Relaxed structures from a DFT study of these cases:
- Mo vacancy in Al8Mo3 (C2/m)
- Al vacancy in Al8Mo3 (C2/m)
- Mo on Al's site in Al8Mo3 (C2/m)
- interstitial Mo in Al8Mo3 (C2/m)
- interstitial Al in Al8Mo3 (C2/m)
- Al on Mo's site in Al8Mo3 (C2/m)

They can include metastable forms and reference structures, such as a clean host or a free molecule. Learned potentials proposed many of the starting structures, and made any amorphous part.

A periodic cell (Al159Mo61), relaxed in r2SCAN:
220
Lattice="-6.4852 9.0841 9.8463 6.4852 9.0841 -9.8463 -11.8624 9.0841 -9.8419" pbc="T T T"
Mo -6.894 18.169 -16.333
Al -5.036 16.351 -15.177
Al -3.028 14.534 -14.355
Al -7.614 16.351 -14.353
Al -7.612 19.981 -14.354
Mo -1.173 12.72 -13.198
Mo -5.757 14.535 -13.195
Mo -5.757 18.167 -13.195
Al -3.87 12.718 -12.578
Al -8.456 14.536 -12.575
Al -3.869 16.351 -12.581
Al -8.456 18.167 -12.575
Al -8.458 21.8 -12.577
Al -1.988 10.901 -11.614
Al -6.571 12.718 -11.611
Al -1.987 14.536 -11.609
Al -6.574 16.351 -11.611
Al -6.571 19.984 -11.611
Al -4.607 10.899 -10.732
Al -9.193 12.715 -10.729
Al -0.016 12.715 -10.734
Al -4.604 14.535 -10.73
Al -9.191 16.351 -10.728
Al -4.604 18.168 -10.73
Al -9.193 19.988 -10.729
Al -9.207 23.631 -10.741
Mo -2.689 9.083 -9.845
Mo -7.279 10.899 -9.848
Mo 1.899 10.902 -9.846
Mo -2.686 12.716 -9.839
Mo -7.27 14.535 -9.838
Mo -11.859 16.351 -9.84
Mo -2.675 16.351 -9.819
Mo -7.27 18.167 -9.838
Mo -7.279 21.804 -9.848
Al -5.362 9.082 -8.958
Al 3.812 9.086 -8.957
Al -9.947 10.895 -8.959
Al -0.767 10.895 -8.961
Al -5.361 12.714 -8.956
Al -9.944 14.534 -8.955
Al -0.759 14.516 -8.96
Al -9.944 18.169 -8.955
Al -5.361 19.989 -8.956
Al -9.947 21.808 -8.959
Al -9.956 25.435 -8.96
Al -5.358 16.351 -8.949
Al -7.983 9.081 -8.079
Al 1.196 9.084 -8.078
Al -12.563 10.899 -8.075
Al -3.397 10.896 -8.078
Al -7.982 12.715 -8.077
Al 1.203 12.72 -8.068
Al -12.561 14.534 -8.073
Al -3.411 14.526 -8.088
Al -7.985 16.351 -8.076
Al -12.561 18.168 -8.073
Al -3.411 18.177 -8.088
Al -7.982 19.988 -8.077
Al -12.563 21.804 -8.075
Al -7.983 23.622 -8.079
Al -12.566 25.435 -8.07
Al -1.515 16.351 -7.185
Al -6.096 7.267 -7.109
Al 3.081 7.267 -7.113
Al -10.68 9.082 -7.108
Al -1.506 9.082 -7.112
Al -6.096 10.897 -7.108
Al 3.084 10.897 -7.117
Al -10.679 12.715 -7.111
Al -1.505 12.698 -7.135
Al -6.093 14.534 -7.104
Al -10.679 16.351 -7.111
Al -6.093 18.168 -7.104
Al -10.679 19.988 -7.111
Al -6.096 21.806 -7.108
Al -10.68 23.62 -7.108
Mo -8.794 7.267 -6.488
Mo 0.382 7.267 -6.489
Mo -4.206 9.083 -6.49
Mo -8.792 10.899 -6.49
Mo 0.382 10.901 -6.486
Mo -13.378 12.717 -6.487
Mo -4.194 12.723 -6.485
Mo -8.788 14.534 -6.488
Mo -13.389 16.351 -6.487
Mo -4.185 16.351 -6.472
Mo -8.788 18.169 -6.488
Mo -13.378 19.985 -6.487
Mo -4.194 19.98 -6.485
Mo -8.792 21.804 -6.49
Mo -13.379 23.618 -6.487
Mo 0.376 14.537 -6.435
Al -6.937 5.453 -5.332
Al 2.24 5.453 -5.334
Al -2.348 7.267 -5.332
Al -6.937 9.082 -5.332
Al 2.24 9.082 -5.334
Al -11.52 10.899 -5.332
Al -2.349 10.891 -5.33
Al -6.939 12.712 -5.331
Al 2.249 12.7 -5.337
Al -11.519 14.534 -5.333
Al -2.371 14.468 -5.324
Al -6.94 16.351 -5.329
Al -11.519 18.169 -5.333
Al -2.371 18.235 -5.324
Al -6.939 19.991 -5.331
Al -11.52 21.803 -5.332
Mo -0.47 16.351 -4.661
Al -0.34 5.45 -4.509
Al -4.927 7.267 -4.509
Al -9.513 9.084 -4.509
Al -0.34 9.085 -4.509
Al -4.93 10.893 -4.508
Al -9.515 12.717 -4.508
Al -0.341 12.67 -4.498
Al -14.091 14.524 -4.506
Al -4.944 14.526 -4.497
Al -9.516 16.351 -4.509
Al -14.091 18.179 -4.506
Al -4.944 18.177 -4.497
Al -9.515 19.986 -4.508
Al -14.097 21.806 -4.507
Al -4.93 21.81 -4.508
Mo 1.519 3.631 -3.353
Mo -3.07 5.452 -3.352
Mo 1.519 7.267 -3.354
Mo -3.07 9.082 -3.352
Mo -7.659 10.899 -3.352
Mo 1.519 10.903 -3.353
Mo -12.246 12.718 -3.353
Mo -7.657 14.534 -3.354
Mo 1.502 14.554 -3.406
Mo -12.249 16.351 -3.355
Mo -3.07 16.351 -3.362
Mo -7.657 18.168 -3.354
Mo -12.246 19.985 -3.353
Mo -7.658 7.267 -3.349
Mo -3.08 12.696 -3.347
Mo -3.08 20.007 -3.347
Al -1.184 3.645 -2.712
Al -5.771 5.452 -2.73
Al -1.181 7.267 -2.733
Al -5.771 9.082 -2.73
Al -10.356 10.9 -2.732
Al -1.184 10.89 -2.712
Al -5.773 12.71 -2.727
Al -10.357 14.534 -2.732
Al -1.195 14.528 -2.75
Al -14.94 16.351 -2.719
Al -5.772 16.351 -2.722
Al -10.357 18.168 -2.732
Al -1.195 18.174 -2.75
Al -14.943 19.987 -2.73
Al -5.773 19.992 -2.727
Al 0.704 1.806 -1.771
Al -3.884 3.638 -1.764
Al 0.706 5.452 -1.766
Al -3.884 7.267 -1.771
Al -8.472 9.082 -1.763
Al 0.706 9.082 -1.766
Al -3.884 10.896 -1.764
Al -8.474 12.717 -1.768
Al 0.704 12.728 -1.771
Al -13.056 14.534 -1.765
Al -3.892 14.528 -1.772
Al -8.473 16.351 -1.767
Al 0.64 16.351 -1.818
Al -13.056 18.169 -1.765
Al -3.892 18.175 -1.772
Al -1.916 1.812 -0.889
Al -1.916 5.457 -0.883
Al -6.497 7.267 -0.885
Al -1.916 9.077 -0.883
Al -6.501 10.904 -0.888
Al -11.092 12.72 -0.886
Al -1.916 12.723 -0.889
Al -6.505 14.534 -0.887
Al -11.093 16.351 -0.887
Al -1.928 16.351 -0.875
Al -15.693 18.156 -0.894
Al -6.505 18.169 -0.887
Mo 0.001 3.632 -0.004
Mo -4.581 5.45 -0.002
Mo -4.581 9.085 -0.002
Mo -9.171 10.903 0.007
Mo 0.001 10.903 -0.004
Mo -4.586 12.716 0
Mo -9.175 14.535 0.001
Mo -0.009 14.541 -0.003
Mo -13.769 16.351 -0.006
Mo -4.588 16.351 -0.003
Mo -0.009 18.162 -0.003
Al -2.666 3.629 0.883
Al -2.674 7.267 0.888
Al -7.244 9.102 0.886
Al -2.666 10.905 0.883
Al -7.252 12.723 0.885
Al -11.847 14.536 0.889
Al -2.673 14.533 0.889
Al -7.256 16.351 0.889
Al -5.307 7.267 1.761
Al -5.282 10.899 1.778
Al -9.883 12.723 1.768
Al -5.289 14.535 1.769
Al -9.878 16.351 1.77
Al -3.397 5.439 2.718
Al -3.397 9.095 2.718
Al -7.99 10.921 2.711
Al -3.402 12.721 2.729
Al -7.992 14.537 2.734
Mo -6.109 9.082 3.411
Mo -6.103 12.718 3.36
Mo -10.692 14.535 3.356
Al -4.211 7.267 4.508
Al -4.237 10.919 4.51
Al -8.834 12.727 4.516
Al -6.826 10.949 5.348
Mo -4.983 9.065 6.441
